Relaxed surfaces of ZrTi3Co2Mn6 (P3m1)

Miller indices refer to the conventional cell with roughly a = 5.0 Å, c = 8.0 Å. A slab's termination, or an adsorbate's site, needn't be the most stable one. Unless it was free, the lattice is the bulk crystal's, which may come from another functional.

A (0001) slab (4 Co, 12 Mn, 6 Ti and 2 Zr atoms, net moment 33 μB), relaxed in r2SCAN with the first 10 atoms held:
24
Lattice="5.1068 0 0 -2.5534 4.4226 0 0 0 30.1217" pbc="T T F"
Ti 2.553 1.474 11.908
Mn 0 1.473 13.339
Mn -1.278 3.686 13.339
Mn 1.278 3.686 13.339
Ti 2.553 1.474 14.792
Co 0 0 15.33
Zr 0 2.948 15.82
Mn 1.278 0.738 17.316
Mn 3.828 0.738 17.316
Mn 2.553 2.946 17.316
Co 0 0 7.586
Zr 0 2.948 8.021
Mn 1.266 0.731 9.505
Mn 3.84 0.731 9.505
Mn 2.553 2.96 9.505
Ti 0 2.948 10.924
Co 0 0 11.428
Ti 0 2.948 18.777
Co 0 0 19.244
Ti 2.553 1.474 19.735
Mn 0 1.48 21.163
Mn -1.272 3.683 21.163
Mn 1.272 3.683 21.163
Ti 2.553 1.474 22.354

A (10-11) slab (6 Co, 18 Mn, 9 Ti and 3 Zr atoms, net moment 51.1 μB), relaxed in r2SCAN with the first 15 atoms held:
36
Lattice="5.1068 0 0 2.5534 8.9923 0 0 0 26.0018" pbc="T T F"
Mn 3.832 6.712 10.8
Mn 6.382 6.712 10.8
Ti 2.553 0.19 11.351
Zr 5.107 4.321 11.991
Mn 5.107 1.435 12.056
Co 2.553 8.024 12.39
Mn 2.553 5.622 12.728
Ti 2.553 2.701 12.769
Ti 5.107 6.901 13.449
Mn 1.275 0.349 13.979
Mn 3.831 0.349 13.979
Co 5.107 2.444 14.317
Mn 3.828 4.536 14.651
Mn 6.385 4.536 14.651
Ti 2.553 7.008 15.202
Ti 5.107 2.131 7.876
Mn 2.553 3.616 8.094
Zr 2.553 6.405 8.311
Co 2.553 1.228 8.553
Mn 5.107 7.811 8.793
Ti 5.107 4.84 9.061
Ti 5.107 0.005 9.748
Mn 1.287 2.516 10.119
Mn 3.82 2.516 10.119
Co 2.553 4.624 10.445
Zr 2.553 2.144 15.84
Mn 5.107 8.209 15.889
Co 5.107 5.819 16.272
Mn 5.107 3.386 16.566
Ti 5.107 0.518 16.696
Ti 2.553 4.726 17.092
Mn 3.805 7.152 17.857
Mn 6.409 7.152 17.857
Co 2.553 0.315 17.999
Mn 1.296 2.281 18.523
Mn 3.811 2.281 18.523

A (01-11) slab (6 Co, 18 Mn, 9 Ti and 3 Zr atoms, net moment 51 μB), relaxed in r2SCAN with the first 12 atoms held:
36
Lattice="5.1068 0 0 -2.5534 8.9923 0 0 0 25.9522" pbc="T T F"
Ti 0 0.96 11.351
Ti 0 5.885 11.955
Mn 0 8.687 12.067
Co 2.553 2.153 12.37
Mn 2.553 4.608 12.679
Ti 2.553 7.441 12.769
Zr 0 3.305 13.412
Mn 1.278 0.781 13.99
Mn 3.829 0.781 13.99
Co 0 7.733 14.297
Mn -1.278 5.694 14.601
Mn 1.278 5.694 14.601
Ti 0 7.877 7.802
Mn 2.553 6.528 8.088
Ti 2.553 3.897 8.458
Co 2.553 8.916 8.526
Mn 0 2.407 8.689
Ti 0 5.342 9.091
Zr 2.553 1.17 9.63
Mn -1.284 7.608 10.125
Mn 1.284 7.608 10.125
Co 2.553 5.56 10.445
Mn 1.264 3.499 10.75
Mn 3.843 3.499 10.75
Ti 2.553 3.14 15.194
Ti 2.553 8.039 15.797
Mn 0 1.908 15.875
Co 0 4.351 16.246
Mn 0 6.826 16.516
Ti 2.553 0.61 16.63
Zr 2.553 5.489 17.184
Mn 1.293 2.947 17.83
Mn 3.814 2.947 17.83
Co 0 0.833 17.947
Mn -1.298 7.897 18.47
Mn 1.298 7.897 18.47

A (11-22) slab (12 Co, 36 Mn, 18 Ti and 6 Zr atoms, net moment 99.3 μB), relaxed in r2SCAN with the first 24 atoms held:
72
Lattice="8.8453 0 0 0 9.3478 0 0 0 27.072" pbc="T T F"
Ti 1.474 1.901 11.777
Ti 2.948 6.639 11.819
Co 4.423 2.351 12.071
Mn 0.738 4.711 12.088
Mn 5.161 4.713 12.085
Co 0 7.022 12.069
Mn 3.686 9.335 12.052
Mn 8.109 9.334 12.054
Zr 7.371 2.762 12.339
Ti 5.897 7.438 12.341
Mn 1.473 8.637 13.122
Mn 2.946 4.015 13.156
Ti 5.897 0.506 13.916
Ti 7.371 5.244 13.958
Co 0 0.956 14.21
Mn 0.738 3.318 14.224
Mn 5.161 3.316 14.227
Co 4.423 5.627 14.207
Mn 3.686 7.939 14.193
Mn 8.109 7.94 14.19
Zr 2.948 1.367 14.478
Ti 1.474 6.044 14.479
Mn 7.369 2.62 15.295
Mn 5.895 7.242 15.261
Mn 3.952 2.746 7.716
Mn 7.935 2.762 7.716
Ti 1.527 4.75 7.732
Mn 0.586 7.465 7.743
Mn 5.29 7.547 7.734
Ti 2.926 9.346 7.786
Co 8.732 0.383 7.934
Co 4.382 5.126 7.935
Zr 7.321 5.457 8.211
Ti 5.918 0.765 8.374
Mn 1.464 2.071 8.798
Mn 2.932 6.84 8.877
Ti 5.882 3.246 9.745
Ti 7.39 7.972 9.768
Mn 3.684 1.371 9.91
Mn 8.103 1.392 9.931
Co 8.818 3.744 9.905
Mn 0.725 6.09 9.923
Mn 5.174 6.104 9.934
Co 4.451 8.402 9.935
Zr 2.96 4.137 10.19
Ti 1.464 8.797 10.209
Mn 5.89 0.669 11.035
Mn 7.372 5.397 11.038
Ti 2.975 3.876 16.051
Ti 1.469 8.491 16.066
Mn 8.091 6.536 16.323
Mn 3.695 6.58 16.344
Mn 0.733 1.917 16.373
Mn 5.174 1.933 16.396
Co 8.826 4.232 16.358
Co 4.43 8.91 16.367
Ti 5.897 4.663 16.583
Zr 7.372 9.327 16.629
Mn 1.5 5.83 17.277
Mn 2.94 1.179 17.393
Ti 5.858 7.035 18.029
Ti 7.351 2.516 18.078
Co 0.2 7.563 18.302
Co 4.349 2.864 18.431
Ti 1.536 3.322 18.489
Mn 3.712 5.145 18.455
Mn 5.219 0.466 18.579
Mn 0.685 0.57 18.57
Mn 8.117 5.209 18.564
Zr 2.887 7.939 18.719
Mn 5.911 4.326 19.579
Mn 7.374 8.661 19.635

A (20-21) slab (12 Co, 36 Mn, 18 Ti and 6 Zr atoms, net moment 101.7 μB), relaxed in r2SCAN with the first 26 atoms held:
72
Lattice="5.1068 0 0 2.5534 16.2717 0 0 0 27.2793" pbc="T T F"
Co 2.553 2.536 11.267
Zr 2.553 15.116 11.756
Ti 5.107 10.951 12.112
Mn 2.553 0.283 12.165
Mn 3.832 8.42 12.162
Mn 6.382 8.42 12.162
Co 2.553 6.308 12.332
Mn 1.278 4.192 12.5
Mn 3.829 4.192 12.5
Mn 2.553 12.327 12.502
Ti 5.107 1.696 12.562
Ti 5.107 13.726 12.895
Co 2.553 10.071 13.395
Zr 5.107 6.379 13.884
Ti 2.553 2.214 14.24
Mn 2.553 7.818 14.293
Mn 3.832 15.954 14.29
Mn 6.382 15.954 14.29
Co 2.553 13.842 14.46
Mn 5.107 3.59 14.63
Mn 3.829 11.727 14.628
Mn 6.385 11.727 14.628
Ti 5.107 9.231 14.69
Ti 2.553 4.989 15.024
Co 5.107 1.334 15.523
Zr 5.107 13.914 16.012
Zr 2.553 0.008 7.685
Mn 5.107 1.645 7.848
Mn 3.822 9.637 7.872
Mn 6.392 9.637 7.872
Ti 2.553 12.208 8.119
Mn 5.107 13.555 8.137
Mn 1.245 5.272 8.232
Mn 3.862 5.272 8.232
Co 5.107 7.411 8.317
Ti 2.553 2.769 8.675
Ti 2.553 14.964 8.797
Co 5.107 11.292 9.113
Zr 2.553 7.551 9.575
Mn 1.266 0.865 10.029
Mn 3.84 0.865 10.029
Mn 5.107 9.044 10.035
Ti 5.107 3.377 10.073
Co 5.107 15.052 10.19
Mn 2.553 4.833 10.376
Ti 2.553 10.426 10.439
Mn 3.837 12.944 10.356
Mn 6.377 12.944 10.356
Ti 5.107 6.202 10.762
Ti 2.553 9.766 16.336
Mn 1.269 7.225 16.445
Mn 3.838 7.225 16.445
Mn 2.553 15.333 16.428
Co 5.107 5.101 16.613
Mn 1.285 2.99 16.736
Mn 3.822 2.99 16.736
Mn 5.107 11.095 16.734
Ti 2.553 0.513 16.836
Ti 2.553 12.547 17.174
Co 5.107 8.885 17.687
Zr 2.553 5.223 18.037
Ti 5.107 1.054 18.353
Co 5.107 12.671 18.493
Mn 3.839 14.767 18.567
Mn 6.375 14.767 18.567
Mn 5.107 6.64 18.706
Ti 2.553 8.074 18.672
Mn 3.809 10.578 18.894
Mn 6.404 10.578 18.894
Mn 2.553 2.508 18.954
Ti 5.107 3.824 18.955
Co 2.553 0.277 19.468

A (01-12) slab (8 Co, 24 Mn, 12 Ti and 4 Zr atoms, net moment 65.9 μB), relaxed in r2SCAN with the first 18 atoms held:
48
Lattice="5.1068 0 0 0 11.8128 0 0 0 26.463" pbc="T T F"
Ti 0 1.834 11.203
Mn 2.553 5.716 11.269
Co 2.553 3.294 11.778
Co 0 9.198 11.781
Mn 2.553 0.872 12.292
Zr 0 4.723 12.388
Mn 1.278 7.37 12.733
Mn 3.828 7.37 12.733
Ti 2.553 9.999 13.1
Ti 0 11.736 13.363
Mn 1.278 2.526 13.757
Mn 3.829 2.526 13.757
Ti 2.553 5.146 14.135
Mn 0 9.028 14.201
Co 2.553 0.697 14.713
Co 0 6.606 14.709
Mn 0 4.184 15.224
Zr 2.553 8.035 15.319
Ti 0 5.211 7.807
Mn 1.273 7.626 7.923
Mn 3.834 7.626 7.923
Mn 0 2.226 8.323
Ti 2.553 10.384 8.508
Co 2.553 5.806 8.825
Co 0 11.673 8.829
Mn 0 9.326 9.395
Zr 2.553 1.465 9.472
Mn 1.24 4.008 9.861
Mn 3.867 4.008 9.861
Ti 0 6.686 10.219
Ti 2.553 8.434 10.443
Mn 1.273 11.049 10.816
Mn 3.834 11.049 10.816
Mn 1.273 10.676 15.672
Mn 3.834 10.676 15.672
Ti 0 1.456 16.048
Ti 2.553 3.217 16.242
Mn 1.308 5.857 16.648
Mn 3.798 5.857 16.648
Ti 0 8.459 16.922
Mn 2.553 0.557 17.1
Co 2.553 10.001 17.615
Co 0 4.058 17.665
Mn 2.553 7.667 18.201
Zr 0 11.159 18.155
Mn 1.287 2.26 18.56
Mn 3.82 2.26 18.56
Ti 2.553 4.643 18.692

A (10-13) slab (10 Co, 30 Mn, 15 Ti and 5 Zr atoms, net moment 83.3 μB), relaxed in r2SCAN with the first 20 atoms held:
60
Lattice="5.1068 0 0 2.5534 15.4058 0 0 0 26.0233" pbc="T T F"
Zr 2.553 14.543 10.919
Mn 1.275 1.802 11.083
Mn 3.832 1.802 11.083
Ti 2.553 4.452 11.224
Mn 5.107 8.202 11.78
Co 2.553 11.754 11.995
Mn 5.107 15.301 12.208
Ti 5.107 3.667 12.795
Mn 1.275 6.299 12.903
Mn 3.831 6.299 12.903
Ti 2.553 8.942 13.031
Co 2.553 2.144 13.116
Zr 5.107 10.734 13.167
Mn 3.832 13.399 13.331
Mn 6.382 13.399 13.331
Ti 5.107 0.643 13.471
Mn 2.553 4.393 14.028
Co 5.107 7.945 14.243
Mn 2.553 11.492 14.456
Ti 5.107 15.264 15.043
Co 5.107 3.531 7.676
Mn 2.553 7.649 7.74
Mn 3.835 14.024 8.395
Mn 6.378 14.024 8.395
Ti 5.107 11.098 8.518
Co 2.553 9.868 8.604
Ti 5.107 1.177 8.741
Zr 2.553 2.883 8.699
Mn 1.284 5.61 8.836
Mn 3.823 5.61 8.836
Ti 5.107 8.167 9.054
Mn 2.553 12.053 9.572
Co 2.553 0.256 9.671
Mn 5.107 3.711 9.98
Ti 2.553 7.454 10.547
Mn 3.821 10.082 10.642
Mn 6.393 10.082 10.642
Ti 5.107 12.749 10.738
Co 5.107 5.962 10.866
Mn 1.264 2.5 15.117
Mn 3.843 2.5 15.117
Ti 5.107 5.099 15.286
Zr 2.553 6.9 15.439
Co 2.553 13.745 15.383
Mn 3.833 9.596 15.596
Mn 6.381 9.596 15.596
Ti 5.107 12.246 15.699
Mn 5.107 0.605 16.278
Co 2.553 3.991 16.554
Mn 5.107 7.604 16.645
Ti 2.553 1.428 17.243
Ti 2.553 11.508 17.196
Mn 3.862 14.048 17.402
Mn 6.352 14.048 17.402
Zr 5.107 3.067 17.597
Co 5.107 9.794 17.626
Mn 1.274 5.633 17.792
Mn 3.833 5.633 17.792
Ti 2.553 8.621 17.762
Mn 5.107 11.993 18.491

A (01-13) slab (10 Co, 30 Mn, 15 Ti and 5 Zr atoms, net moment 83.8 μB), relaxed in r2SCAN with the first 18 atoms held:
60
Lattice="5.1068 0 0 -2.5534 15.4058 0 0 0 26.0769" pbc="T T F"
Mn 1.275 4.169 11.03
Mn 3.832 4.169 11.03
Zr 2.553 1.506 11.195
Mn 2.553 13.113 11.834
Co 0 9.592 11.995
Mn 2.553 6.076 12.156
Ti 0 2.253 12.829
Mn -1.278 15.015 12.956
Mn 1.278 15.015 12.956
Co 2.553 3.796 13.116
Ti 2.553 10.63 13.138
Ti 0 12.384 13.065
Mn -1.278 7.978 13.278
Mn 1.278 7.978 13.278
Zr 0 5.315 13.442
Mn 2.553 1.516 14.082
Co 2.553 13.401 14.243
Mn 0 9.885 14.403
Co 0 2.438 7.658
Mn 0 13.612 7.653
Mn 1.277 7.311 8.453
Mn 3.83 7.311 8.453
Ti 2.553 10.104 8.543
Co 0 11.42 8.619
Ti 0 4.771 8.743
Mn 1.281 0.379 8.764
Mn 3.825 0.379 8.764
Ti 2.553 3.135 8.777
Zr 2.553 13.142 8.952
Mn 0 9.236 9.633
Co 2.553 5.677 9.66
Mn 0 2.252 9.933
Ti 0 13.87 10.551
Mn -1.272 11.216 10.692
Mn 1.272 11.216 10.692
Ti 2.553 8.561 10.802
Ti 0 6.796 10.895
Co 2.553 15.378 10.854
Mn 1.263 3.409 15.135
Mn 3.844 3.409 15.135
Ti 2.553 6.035 15.113
Ti 0 0.786 15.273
Co 0 7.592 15.386
Ti 0 14.445 15.428
Mn -1.271 11.797 15.541
Mn 1.271 11.797 15.541
Zr 2.553 9.133 15.685
Mn 0 5.282 16.352
Co 2.553 1.926 16.542
Mn 2.553 13.765 16.598
Ti 0 9.86 17.203
Ti 2.553 4.317 17.316
Ti 0 2.774 17.424
Mn 1.292 7.278 17.448
Mn 3.815 7.278 17.448
Co 2.553 11.569 17.575
Mn 1.27 0.312 17.74
Mn 3.837 0.312 17.74
Zr 0 12.772 17.882
Mn 2.553 9.421 18.553
